Relaxed structures from a DFT study of an adlayer of CH3CH(CH3)O on N/Ti-terminated TiN(100)

They can include metastable forms and reference structures, such as a clean host or a free molecule. Learned potentials proposed many of the starting structures, and made any amorphous part.

A slab (C12H28N48O4Ti48), relaxed in rev-vdW-DF2 with the first 48 atoms held:
140
Lattice="10.7848 0 0 -4.148 9.9552 0 0 0 25" pbc="T T F"
N 0.01 0 6
Ti 2.084 0.415 6
N 4.158 0.83 6
Ti 6.232 1.244 6
N 8.306 1.659 6
Ti -0.405 2.074 6
N 1.669 2.489 6
Ti 3.743 2.904 6
N 5.817 3.318 6
Ti 7.891 3.733 6
N -0.82 4.148 6
Ti 1.254 4.563 6
N 3.328 4.978 6
Ti 5.402 5.392 6
N 7.476 5.807 6
Ti -1.234 6.222 6
N 0.84 6.637 6
Ti 2.914 7.052 6
N 4.988 7.466 6
Ti 7.062 7.881 6
N -1.649 8.296 6
Ti 0.425 8.711 6
N 2.499 9.126 6
Ti 4.573 9.54 6
Ti 0.01 0 8.115
N 2.084 0.415 8.115
Ti 4.158 0.83 8.115
N 6.232 1.244 8.115
Ti 8.306 1.659 8.115
N -0.405 2.074 8.115
Ti 1.669 2.489 8.115
N 3.743 2.904 8.115
Ti 5.817 3.318 8.115
N 7.891 3.733 8.115
Ti -0.82 4.148 8.115
N 1.254 4.563 8.115
Ti 3.328 4.978 8.115
N 5.402 5.392 8.115
Ti 7.476 5.807 8.115
N -1.234 6.222 8.115
Ti 0.84 6.637 8.115
N 2.914 7.052 8.115
Ti 4.988 7.466 8.115
N 7.062 7.881 8.115
Ti -1.649 8.296 8.115
N 0.425 8.711 8.115
Ti 2.499 9.126 8.115
N 4.573 9.54 8.115
N 0.009 0.001 10.239
Ti 2.072 0.447 10.217
N 4.163 0.826 10.24
Ti 6.262 1.246 10.215
Ti -0.402 2.07 10.228
Ti 3.713 2.901 10.216
N 5.811 3.322 10.24
Ti 7.9 3.7 10.216
N -0.818 4.146 10.238
Ti 1.257 4.559 10.228
N 3.328 4.979 10.243
Ti 5.391 5.423 10.214
N 7.482 5.803 10.24
Ti -1.2 6.224 10.213
Ti 2.917 7.054 10.233
Ti 7.029 7.883 10.214
N -1.653 8.3 10.237
Ti 0.438 8.683 10.216
N 2.503 9.125 10.245
Ti 4.576 9.542 10.233
N 8.313 1.654 10.273
N 1.664 2.494 10.273
N 0.849 6.632 10.274
N 4.982 7.472 10.279
Ti 0.015 0.003 12.238
Ti 4.146 0.836 12.214
Ti 5.825 3.31 12.214
Ti -0.82 4.146 12.223
Ti 3.33 4.975 12.231
Ti 7.465 5.814 12.21
Ti -1.634 8.284 12.207
Ti 2.499 9.128 12.235
N 2.094 0.404 12.329
N 6.218 1.242 12.337
N -0.407 2.075 12.317
N 7.886 3.746 12.348
N 1.256 4.55 12.334
N 5.407 5.382 12.345
N -1.247 6.218 12.328
N 2.911 7.05 12.347
N 7.079 7.88 12.34
N 4.572 9.553 12.338
N 3.753 2.904 12.352
N 0.424 8.722 12.353
Ti 8.296 1.67 12.568
Ti 1.671 2.483 12.599
Ti 0.834 6.642 12.558
Ti 5.002 7.466 12.605
O 8.249 1.793 14.417
O 1.624 2.36 14.427
O 0.69 6.533 14.408
O 5.022 7.506 14.411
H -3.24 9.585 14.581
H -0.618 4.965 14.719
H 5.723 2.756 14.764
H 10.337 0.782 14.943
H -1.874 7.111 14.923
H 8.004 3.732 15.046
H 3.296 0.315 15.058
H 2.44 8.005 15.167
C 0.511 0.373 15.297
C -0.154 5.821 15.278
H 3.514 9.453 15.323
C 7.819 2.696 15.411
C 1.531 1.49 15.535
H 3.447 5.678 15.534
C 6.323 2.534 15.665
C 4.494 7.561 15.713
C 3.262 8.465 15.741
C -1.282 6.727 15.771
C 2.915 0.945 15.882
H 6.098 1.496 15.957
H 3.618 1.771 16.049
H 1.42 4.546 16.036
H 5.126 5.533 16.134
C 4.209 6.138 16.183
H -3.835 9.779 16.232
H -0.86 7.585 16.317
H 1.176 2.098 16.394
C 0.656 5.232 16.428
H -1.966 6.181 16.441
H 5.276 8.004 16.367
H 9.699 2.603 16.488
H 5.982 3.211 16.464
C 8.626 2.478 16.689
H 2.877 0.324 16.79
H 2.909 8.607 16.776
H 1.151 6.039 16.988
H 8.459 1.46 17.075
H 0.003 4.676 17.118
H 3.832 6.127 17.217
H 8.329 3.201 17.464

A slab (C15H35N48O5Ti48), relaxed in rev-vdW-DF2 with the first 48 atoms held:
151
Lattice="10.7848 0 0 -4.148 9.9552 0 0 0 25" pbc="T T F"
N 0.01 0 6
Ti 2.084 0.415 6
N 4.158 0.83 6
Ti 6.232 1.244 6
N 8.306 1.659 6
Ti -0.405 2.074 6
N 1.669 2.489 6
Ti 3.743 2.904 6
N 5.817 3.318 6
Ti 7.891 3.733 6
N -0.82 4.148 6
Ti 1.254 4.563 6
N 3.328 4.978 6
Ti 5.402 5.392 6
N 7.476 5.807 6
Ti -1.234 6.222 6
N 0.84 6.637 6
Ti 2.914 7.052 6
N 4.988 7.466 6
Ti 7.062 7.881 6
N -1.649 8.296 6
Ti 0.425 8.711 6
N 2.499 9.126 6
Ti 4.573 9.54 6
Ti 0.01 0 8.115
N 2.084 0.415 8.115
Ti 4.158 0.83 8.115
N 6.232 1.244 8.115
Ti 8.306 1.659 8.115
N -0.405 2.074 8.115
Ti 1.669 2.489 8.115
N 3.743 2.904 8.115
Ti 5.817 3.318 8.115
N 7.891 3.733 8.115
Ti -0.82 4.148 8.115
N 1.254 4.563 8.115
Ti 3.328 4.978 8.115
N 5.402 5.392 8.115
Ti 7.476 5.807 8.115
N -1.234 6.222 8.115
Ti 0.84 6.637 8.115
N 2.914 7.052 8.115
Ti 4.988 7.466 8.115
N 7.062 7.881 8.115
Ti -1.649 8.296 8.115
N 0.425 8.711 8.115
Ti 2.499 9.126 8.115
N 4.573 9.54 8.115
Ti 2.081 0.456 10.209
N 4.166 0.826 10.242
Ti 6.264 1.211 10.208
Ti -0.398 2.076 10.22
Ti 3.709 2.896 10.214
N 5.811 3.317 10.242
Ti 7.903 3.704 10.209
N -0.817 4.146 10.233
Ti 1.257 4.553 10.227
N 3.325 4.987 10.245
Ti 5.389 5.434 10.213
N 7.479 5.803 10.233
Ti -1.205 6.219 10.206
Ti 2.909 7.087 10.236
Ti 7.021 7.876 10.207
N -1.648 8.302 10.239
Ti 0.47 8.695 10.209
Ti 4.541 9.532 10.229
N -4.146 9.954 10.241
N 8.313 1.653 10.274
N 1.663 2.495 10.27
N 0.848 6.632 10.277
N 4.976 7.475 10.283
N 2.501 9.126 10.291
Ti 0.022 0.001 12.222
Ti 4.146 0.837 12.213
Ti 5.829 3.315 12.204
Ti -0.822 4.147 12.216
Ti 3.329 4.966 12.228
Ti 7.468 5.813 12.2
Ti -1.646 8.283 12.196
N 2.089 0.405 12.328
N 6.218 1.264 12.312
N -0.399 2.075 12.308
N 7.886 3.748 12.332
N 1.254 4.546 12.335
N 5.406 5.379 12.328
N -1.254 6.217 12.312
N 2.907 7.041 12.341
N 7.084 7.884 12.332
N 0.398 8.716 12.325
N 3.755 2.905 12.353
N 4.59 9.545 12.351
Ti 0.827 6.637 12.55
Ti 8.314 1.669 12.567
Ti 1.662 2.486 12.585
Ti 4.991 7.468 12.58
Ti 2.483 9.143 12.6
O 8.31 1.865 14.39
O 1.673 2.33 14.428
O 0.641 6.479 14.385
O 5.114 7.293 14.412
O 2.416 9.183 14.394
H -3.262 9.635 14.629
H -0.379 4.715 14.693
H 3.883 4.853 14.768
H 6.227 5.616 14.832
H -1.967 6.703 14.819
H 3.032 0.86 14.893
H 5.915 3.065 14.862
H 8.248 3.853 14.868
C -0.105 5.654 15.245
C 2.13 1.343 15.332
C 8.04 2.866 15.339
C 5.466 6.271 15.319
C 1.07 0.264 15.548
H 0.076 8.815 15.497
C 4.234 5.434 15.642
C 6.566 2.841 15.727
C -1.393 6.345 15.689
H 2.236 7.614 15.651
C 2.221 8.714 15.706
H 0.119 0.708 15.872
H 3.419 6.096 15.958
H 6.281 1.85 16.099
H 1.609 4.654 16.105
H 4.309 9.076 16.12
H -0.774 2.756 16.213
C 0.848 9.155 16.199
H 4.951 0.296 16.276
H -2.027 5.651 16.258
H -1.166 7.206 16.334
H 6.892 7.549 16.337
H -2.74 9.504 16.315
H 4.433 4.715 16.449
C 0.748 5.243 16.441
C 8.964 2.706 16.543
H 3.29 2.764 16.491
H 6.356 3.59 16.506
C 6.083 6.852 16.589
C 3.341 9.194 16.622
C 2.533 1.985 16.656
H 7.354 0.294 16.887
H 8.802 1.738 17.035
H 1.104 6.14 16.97
H 1.659 2.444 17.142
H 0.165 4.637 17.149
H 6.501 6.045 17.211
H 5.331 7.388 17.181
H 0.637 8.732 17.195
H 2.951 1.23 17.338
H 8.787 3.503 17.281
H 3.338 8.607 17.555

A slab (C15H35N48O5Ti48), relaxed in rev-vdW-DF2 with the first 48 atoms held:
151
Lattice="10.7848 0 0 -4.148 9.9552 0 0 0 25" pbc="T T F"
N 0.01 0 6
Ti 2.084 0.415 6
N 4.158 0.83 6
Ti 6.232 1.244 6
N 8.306 1.659 6
Ti -0.405 2.074 6
N 1.669 2.489 6
Ti 3.743 2.904 6
N 5.817 3.318 6
Ti 7.891 3.733 6
N -0.82 4.148 6
Ti 1.254 4.563 6
N 3.328 4.978 6
Ti 5.402 5.392 6
N 7.476 5.807 6
Ti -1.234 6.222 6
N 0.84 6.637 6
Ti 2.914 7.052 6
N 4.988 7.466 6
Ti 7.062 7.881 6
N -1.649 8.296 6
Ti 0.425 8.711 6
N 2.499 9.126 6
Ti 4.573 9.54 6
Ti 0.01 0 8.115
N 2.084 0.415 8.115
Ti 4.158 0.83 8.115
N 6.232 1.244 8.115
Ti 8.306 1.659 8.115
N -0.405 2.074 8.115
Ti 1.669 2.489 8.115
N 3.743 2.904 8.115
Ti 5.817 3.318 8.115
N 7.891 3.733 8.115
Ti -0.82 4.148 8.115
N 1.254 4.563 8.115
Ti 3.328 4.978 8.115
N 5.402 5.392 8.115
Ti 7.476 5.807 8.115
N -1.234 6.222 8.115
Ti 0.84 6.637 8.115
N 2.914 7.052 8.115
Ti 4.988 7.466 8.115
N 7.062 7.881 8.115
Ti -1.649 8.296 8.115
N 0.425 8.711 8.115
Ti 2.499 9.126 8.115
N 4.573 9.54 8.115
Ti 2.079 0.422 10.228
Ti 6.235 1.259 10.223
Ti -0.429 2.036 10.225
N 1.665 2.487 10.245
Ti 3.749 2.902 10.237
N 5.815 3.319 10.239
Ti 7.882 3.724 10.222
N -0.815 4.142 10.239
Ti 1.294 4.556 10.219
Ti 5.405 5.383 10.23
Ti -1.273 6.218 10.207
N 0.835 6.637 10.233
Ti 2.93 7.012 10.211
N 4.988 7.471 10.24
Ti 7.054 7.892 10.224
N -1.654 8.298 10.233
Ti 0.412 8.747 10.203
N 2.506 9.123 10.238
Ti 4.599 9.578 10.214
N 4.157 0.836 10.269
N 8.302 1.662 10.276
N 3.337 4.968 10.279
N 7.468 5.809 10.267
N -4.134 9.954 10.277
Ti 1.683 2.494 12.244
Ti 5.813 3.317 12.241
Ti -0.835 4.16 12.21
Ti 0.851 6.628 12.197
Ti 4.985 7.464 12.23
Ti -1.652 8.293 12.208
Ti 2.493 9.131 12.199
N 2.1 0.411 12.313
N 6.221 1.231 12.312
N -0.415 2.087 12.331
N 7.893 3.745 12.303
N 1.247 4.566 12.349
N 5.412 5.397 12.336
N -1.223 6.23 12.332
N 2.905 7.064 12.323
N 7.062 7.891 12.33
N 0.428 8.694 12.316
N 4.563 9.528 12.336
N 3.742 2.894 12.352
Ti 0.012 0.003 12.592
Ti 4.163 0.79 12.595
Ti 8.3 1.665 12.563
Ti 3.326 4.993 12.603
Ti 7.484 5.809 12.556
O 0.123 0.136 14.412
O 4.177 0.626 14.437
O 8.103 1.73 14.391
H 0.874 2.876 14.444
O 3.408 5.107 14.424
O 7.608 5.834 14.402
H 5.453 2.844 14.486
H -0.522 5.053 14.637
H 5.26 7.201 14.621
H 0.58 7.92 14.719
H 2.194 1.726 14.906
H 3.54 7.734 14.87
H 6.81 3.859 15.137
H -1.734 7.13 15.069
H 6.457 0.826 15.191
C 1.229 2.159 15.208
C 6.21 2.951 15.289
C 4.379 7.163 15.293
C 7.093 1.709 15.382
C -2.233 6.187 15.388
H -1.339 9.39 15.382
C 0.163 1.088 15.462
H 9.968 1.59 15.471
C -1.169 5.096 15.532
C -0.298 9.75 15.534
C 3.973 5.715 15.566
C 0.625 8.534 15.63
H -1.644 4.114 15.669
H 4.888 5.154 15.832
H 1.668 8.852 15.785
H 1.396 2.772 16.108
H 5.606 3.07 16.203
H 4.702 7.661 16.221
H -0.506 5.293 16.39
H 2.05 6.144 16.474
H 0.331 7.906 16.486
H 7.071 7.229 16.576
C 2.979 5.608 16.721
C 7.835 6.452 16.71
C 0.35 0.359 16.79
C 3.918 0.585 16.843
H 8.318 0.65 16.833
H 3.348 1.52 16.78
C 7.721 1.57 16.769
H -2.844 9.773 16.821
H 2.731 4.553 16.909
H 6.179 9.582 16.93
H 8.375 2.427 16.996
H 4.961 0.828 17.082
H 7.347 5.533 17.072
H 6.94 1.528 17.543
H -2.237 6.792 17.479
H 0.321 1.07 17.631
H 3.401 6.038 17.643
H -0.637 9.94 17.672

A slab (C15H35N48O5Ti48), relaxed in rev-vdW-DF2 with the first 48 atoms held:
151
Lattice="10.7848 0 0 -4.148 9.9552 0 0 0 25" pbc="T T F"
N 0.01 0 6
Ti 2.084 0.415 6
N 4.158 0.83 6
Ti 6.232 1.244 6
N 8.306 1.659 6
Ti -0.405 2.074 6
N 1.669 2.489 6
Ti 3.743 2.904 6
N 5.817 3.318 6
Ti 7.891 3.733 6
N -0.82 4.148 6
Ti 1.254 4.563 6
N 3.328 4.978 6
Ti 5.402 5.392 6
N 7.476 5.807 6
Ti -1.234 6.222 6
N 0.84 6.637 6
Ti 2.914 7.052 6
N 4.988 7.466 6
Ti 7.062 7.881 6
N -1.649 8.296 6
Ti 0.425 8.711 6
N 2.499 9.126 6
Ti 4.573 9.54 6
Ti 0.01 0 8.115
N 2.084 0.415 8.115
Ti 4.158 0.83 8.115
N 6.232 1.244 8.115
Ti 8.306 1.659 8.115
N -0.405 2.074 8.115
Ti 1.669 2.489 8.115
N 3.743 2.904 8.115
Ti 5.817 3.318 8.115
N 7.891 3.733 8.115
Ti -0.82 4.148 8.115
N 1.254 4.563 8.115
Ti 3.328 4.978 8.115
N 5.402 5.392 8.115
Ti 7.476 5.807 8.115
N -1.234 6.222 8.115
Ti 0.84 6.637 8.115
N 2.914 7.052 8.115
Ti 4.988 7.466 8.115
N 7.062 7.881 8.115
Ti -1.649 8.296 8.115
N 0.425 8.711 8.115
Ti 2.499 9.126 8.115
N 4.573 9.54 8.115
N 0.009 0.001 10.232
Ti 2.08 0.419 10.222
N 4.165 0.823 10.247
Ti 6.248 1.286 10.229
Ti -0.402 2.066 10.227
Ti 3.735 2.904 10.222
Ti 7.87 3.681 10.219
N -0.827 4.149 10.248
Ti 1.26 4.561 10.223
N 3.326 4.976 10.231
Ti 5.402 5.338 10.2
N 7.485 5.801 10.239
Ti -1.192 6.253 10.215
Ti 2.86 7.038 10.204
N 4.986 7.468 10.237
Ti 7.112 7.902 10.201
Ti 0.394 8.676 10.229
N 2.489 9.132 10.242
Ti 4.564 9.596 10.209
N 8.307 1.661 10.284
N 1.666 2.489 10.265
N 5.812 3.312 10.279
N 0.838 6.631 10.281
N -1.645 8.299 10.275
Ti 4.146 0.834 12.235
Ti -0.812 4.144 12.225
Ti 3.324 4.981 12.21
Ti 7.47 5.811 12.201
Ti 4.989 7.467 12.18
Ti 2.511 9.115 12.227
Ti -4.138 9.952 12.213
N 2.082 0.414 12.308
N -0.391 2.076 12.334
N 3.733 2.905 12.309
N 7.892 3.753 12.337
N 1.253 4.558 12.333
N 5.403 5.42 12.308
N -1.241 6.199 12.335
N 2.938 7.056 12.319
N 7.04 7.871 12.312
N 0.423 8.72 12.349
N 4.574 9.518 12.339
N 6.227 1.24 12.36
Ti -1.656 8.289 12.526
Ti 8.295 1.657 12.589
Ti 1.674 2.481 12.599
Ti 5.806 3.343 12.565
Ti 0.853 6.638 12.598
O 8.46 1.674 14.415
O 1.835 2.413 14.419
O 5.712 3.518 14.393
O 0.993 6.718 14.419
O -1.85 8.212 14.382
H 4.468 1.288 14.478
H 2.045 9.311 14.547
H -0.614 3.875 14.725
H 7.473 6.793 14.666
H 5.109 6.199 14.756
H 6.375 9.003 14.797
H 3.105 0.207 15.041
H -0.367 1.489 15.017
H 3.253 8.045 15.022
C -2.79 7.606 15.231
C 3.704 1.102 15.261
H 3.46 3.228 15.337
H 7.019 4.77 15.334
C 2.321 8.557 15.31
C 9.462 1.908 15.388
C 2.82 2.336 15.436
C 6.005 4.346 15.491
C 1.188 7.556 15.539
C -1.126 3.408 15.588
H 3.982 5.126 15.623
C 5.015 5.506 15.605
H 8.691 3.901 15.741
H 0.251 8.124 15.688
C 6.947 8.625 15.662
H -1.341 6.252 16.09
H -3.342 9.48 16.146
H 4.299 0.914 16.17
H 2.515 9.139 16.224
C -2.103 6.964 16.431
H 6.229 8.188 16.372
H 8.855 0.153 16.505
H -0.486 3.609 16.459
H 5.186 6.07 16.535
H 6.55 2.573 16.59
C 9.093 1.208 16.695
H 2.427 6.181 16.678
C 2.153 2.358 16.809
C 6.02 3.515 16.774
C 1.461 6.698 16.774
H 1.489 1.489 16.934
H 1.56 3.275 16.933
H 0.676 5.94 16.898
H 4.996 3.282 17.1
H 7.95 6.428 17.056
H -1.617 7.733 17.053
H 8.222 1.681 17.168
H 9.932 1.254 17.406
H 2.912 2.327 17.605
H 6.524 4.06 17.588
H 1.489 7.322 17.68

A slab (C15H35N48O5Ti48), relaxed in rev-vdW-DF2 with the first 48 atoms held:
151
Lattice="10.7848 0 0 -4.148 9.9552 0 0 0 25" pbc="T T F"
N 0.01 0 6
Ti 2.084 0.415 6
N 4.158 0.83 6
Ti 6.232 1.244 6
N 8.306 1.659 6
Ti -0.405 2.074 6
N 1.669 2.489 6
Ti 3.743 2.904 6
N 5.817 3.318 6
Ti 7.891 3.733 6
N -0.82 4.148 6
Ti 1.254 4.563 6
N 3.328 4.978 6
Ti 5.402 5.392 6
N 7.476 5.807 6
Ti -1.234 6.222 6
N 0.84 6.637 6
Ti 2.914 7.052 6
N 4.988 7.466 6
Ti 7.062 7.881 6
N -1.649 8.296 6
Ti 0.425 8.711 6
N 2.499 9.126 6
Ti 4.573 9.54 6
Ti 0.01 0 8.115
N 2.084 0.415 8.115
Ti 4.158 0.83 8.115
N 6.232 1.244 8.115
Ti 8.306 1.659 8.115
N -0.405 2.074 8.115
Ti 1.669 2.489 8.115
N 3.743 2.904 8.115
Ti 5.817 3.318 8.115
N 7.891 3.733 8.115
Ti -0.82 4.148 8.115
N 1.254 4.563 8.115
Ti 3.328 4.978 8.115
N 5.402 5.392 8.115
Ti 7.476 5.807 8.115
N -1.234 6.222 8.115
Ti 0.84 6.637 8.115
N 2.914 7.052 8.115
Ti 4.988 7.466 8.115
N 7.062 7.881 8.115
Ti -1.649 8.296 8.115
N 0.425 8.711 8.115
Ti 2.499 9.126 8.115
N 4.573 9.54 8.115
N 0.01 0.001 10.232
Ti 2.08 0.419 10.222
N 4.166 0.823 10.247
Ti 6.249 1.286 10.229
Ti -0.401 2.066 10.227
Ti 3.736 2.904 10.222
Ti 7.87 3.681 10.219
N -0.826 4.149 10.248
Ti 1.26 4.56 10.223
N 3.326 4.976 10.231
Ti 5.403 5.337 10.2
N 7.486 5.801 10.239
Ti -1.192 6.253 10.216
Ti 2.86 7.038 10.204
N 4.987 7.468 10.238
Ti 7.112 7.902 10.201
Ti 0.394 8.676 10.229
N 2.49 9.132 10.242
Ti 4.565 9.596 10.209
N 8.308 1.661 10.284
N 1.667 2.489 10.265
N 5.812 3.312 10.278
N 0.838 6.631 10.281
N -1.644 8.299 10.275
Ti 4.146 0.834 12.234
Ti -0.811 4.145 12.226
Ti 3.324 4.981 12.21
Ti 7.471 5.811 12.202
Ti 4.99 7.467 12.181
Ti 2.511 9.114 12.227
Ti -4.137 9.952 12.213
N 2.082 0.414 12.309
N -0.39 2.076 12.334
N 3.734 2.904 12.309
N 7.893 3.753 12.338
N 1.253 4.558 12.334
N 5.403 5.42 12.309
N -1.24 6.199 12.336
N 2.938 7.056 12.318
N 7.04 7.871 12.314
N 0.424 8.72 12.348
N 4.575 9.518 12.339
N 6.227 1.24 12.36
Ti -1.655 8.289 12.526
Ti 8.296 1.657 12.59
Ti 1.675 2.481 12.6
Ti 5.807 3.342 12.565
Ti 0.854 6.639 12.599
O 8.464 1.67 14.416
O 1.838 2.415 14.42
O 5.716 3.515 14.393
O 0.999 6.721 14.42
O -1.844 8.212 14.382
H 4.465 1.278 14.482
H 2.047 9.319 14.536
H -0.603 3.865 14.727
H 7.485 6.787 14.668
H 5.122 6.197 14.764
H 6.383 8.992 14.817
H -0.362 1.478 15.012
H 3.26 8.056 15.007
H 3.099 0.208 15.056
C -2.776 7.598 15.234
C 3.702 1.102 15.269
H 3.469 3.23 15.328
H 7.031 4.762 15.329
C 2.33 8.566 15.298
C 9.469 1.899 15.387
C 2.824 2.342 15.436
C 6.017 4.34 15.491
C 1.199 7.564 15.536
C -1.116 3.398 15.59
H 3.997 5.125 15.634
C 5.031 5.503 15.612
H 8.702 3.891 15.743
H 0.262 8.131 15.687
C 6.962 8.612 15.677
H -1.316 6.244 16.075
H 4.298 0.92 16.178
H 2.528 9.151 16.21
H -3.327 9.467 16.16
C -2.079 6.951 16.426
H 6.25 8.171 16.391
H 8.866 0.141 16.504
H -0.476 3.597 16.461
H 5.208 6.065 16.543
H 6.566 2.564 16.583
C 9.103 1.196 16.694
H 2.447 6.197 16.674
C 2.161 2.379 16.81
C 6.037 3.506 16.772
C 1.48 6.712 16.773
H 1.493 1.515 16.944
H 1.575 3.3 16.93
H 0.698 5.953 16.905
H -1.593 7.718 17.049
H 5.014 3.273 17.101
H 7.98 6.408 17.051
H 8.232 1.667 17.169
H 9.944 1.242 17.402
H 2.922 2.348 17.605
H 6.544 4.049 17.585
H 1.512 7.341 17.676

A slab (C18H42N48O6Ti48), relaxed in rev-vdW-DF2 with the first 48 atoms held:
162
Lattice="10.7848 0 0 -4.148 9.9552 0 0 0 25" pbc="T T F"
N 0.01 0 6
Ti 2.084 0.415 6
N 4.158 0.83 6
Ti 6.232 1.244 6
N 8.306 1.659 6
Ti -0.405 2.074 6
N 1.669 2.489 6
Ti 3.743 2.904 6
N 5.817 3.318 6
Ti 7.891 3.733 6
N -0.82 4.148 6
Ti 1.254 4.563 6
N 3.328 4.978 6
Ti 5.402 5.392 6
N 7.476 5.807 6
Ti -1.234 6.222 6
N 0.84 6.637 6
Ti 2.914 7.052 6
N 4.988 7.466 6
Ti 7.062 7.881 6
N -1.649 8.296 6
Ti 0.425 8.711 6
N 2.499 9.126 6
Ti 4.573 9.54 6
Ti 0.01 0 8.115
N 2.084 0.415 8.115
Ti 4.158 0.83 8.115
N 6.232 1.244 8.115
Ti 8.306 1.659 8.115
N -0.405 2.074 8.115
Ti 1.669 2.489 8.115
N 3.743 2.904 8.115
Ti 5.817 3.318 8.115
N 7.891 3.733 8.115
Ti -0.82 4.148 8.115
N 1.254 4.563 8.115
Ti 3.328 4.978 8.115
N 5.402 5.392 8.115
Ti 7.476 5.807 8.115
N -1.234 6.222 8.115
Ti 0.84 6.637 8.115
N 2.914 7.052 8.115
Ti 4.988 7.466 8.115
N 7.062 7.881 8.115
Ti -1.649 8.296 8.115
N 0.425 8.711 8.115
Ti 2.499 9.126 8.115
N 4.573 9.54 8.115
Ti 2.081 0.412 10.217
Ti 6.25 1.224 10.232
Ti -0.434 2.03 10.213
N 1.665 2.486 10.239
Ti 3.759 2.901 10.221
N 5.819 3.313 10.237
Ti 7.877 3.733 10.224
N -0.817 4.144 10.242
Ti 1.295 4.564 10.209
Ti 5.404 5.394 10.223
Ti -1.282 6.22 10.212
N 0.836 6.64 10.237
Ti 2.929 7.054 10.223
N 4.987 7.474 10.239
Ti 7.046 7.889 10.224
N -1.646 8.297 10.235
Ti 0.452 8.752 10.205
Ti 4.573 9.564 10.237
N 4.161 0.834 10.267
N 8.303 1.663 10.282
N 3.335 4.976 10.265
N 7.468 5.811 10.266
N 2.509 9.124 10.277
N -4.137 9.953 10.271
Ti 1.67 2.489 12.209
Ti 5.82 3.331 12.242
Ti -0.836 4.163 12.207
Ti 0.851 6.627 12.197
Ti 4.987 7.458 12.245
Ti -1.649 8.29 12.209
N 2.085 0.413 12.301
N 6.225 1.235 12.309
N 3.733 2.904 12.307
N 7.894 3.759 12.301
N 1.243 4.559 12.343
N 5.401 5.391 12.317
N 2.905 7.031 12.299
N 7.069 7.885 12.315
N 0.42 8.696 12.306
N 4.596 9.548 12.312
N -0.398 2.084 12.354
N -1.23 6.225 12.352
Ti 4.152 0.819 12.545
Ti 2.498 9.124 12.536
Ti 0.034 0.003 12.613
Ti 8.313 1.671 12.575
Ti 3.319 4.957 12.579
Ti 7.468 5.823 12.597
H 5.394 2.635 14.255
H 4.622 6.745 14.322
O 4.065 0.815 14.372
O 8.124 1.808 14.396
O 3.357 4.909 14.411
O 7.362 5.854 14.43
O 2.607 8.934 14.366
O -4.012 9.9 14.445
H 5.112 8.503 14.576
H -1.094 8.19 14.655
H 6.597 3.945 14.762
H 0.824 4.37 14.949
H -0.808 5.958 14.891
C 6.104 2.999 15.02
C 4.567 7.637 14.973
H -0.358 2.477 15.084
H 2.515 7.08 15.204
H 0.568 8.447 15.235
C 3.121 7.999 15.294
H 2.354 0.394 15.374
H 6.572 0.938 15.377
C 7.101 1.906 15.376
C -0.487 8.661 15.447
C 3.435 0.208 15.479
H 2.982 3.217 15.472
C 2.882 4.314 15.601
H -1.539 4.507 15.618
C 7.975 6.238 15.647
H -2.72 7.338 15.627
H 9.375 0.377 15.682
C 10.475 0.422 15.706
C -1.437 5.599 15.714
H 1.2 1.959 15.802
C 1.428 4.681 15.807
C 0.107 1.869 15.87
H 5.444 3.184 15.874
H 1.338 5.77 15.92
H 5.1 7.314 15.871
H -0.784 8.196 16.398
H 1.026 4.213 16.716
H 4.757 4.717 16.656
H -0.933 5.82 16.666
C 2.993 8.53 16.723
H 6.562 8.469 16.735
C 3.924 0.816 16.793
H 3.729 1.895 16.829
C 7.684 2.164 16.768
H -0.207 2.261 16.848
H 8.271 3.091 16.786
C 3.68 4.751 16.83
H 5.004 0.657 16.92
C 7.171 5.859 16.89
H 6.164 6.287 16.886
H 3.614 9.424 16.863
C -3.963 9.523 16.871
H 7.08 4.772 16.996
H 1.953 8.786 16.963
H -2.876 9.601 17.006
H 8.335 1.351 17.106
H 3.41 5.777 17.114
H 3.333 7.773 17.445
H 6.865 2.26 17.499
H 3.404 0.349 17.644
H 3.438 4.096 17.682
H 7.694 6.244 17.78
H 6.343 9.873 17.799
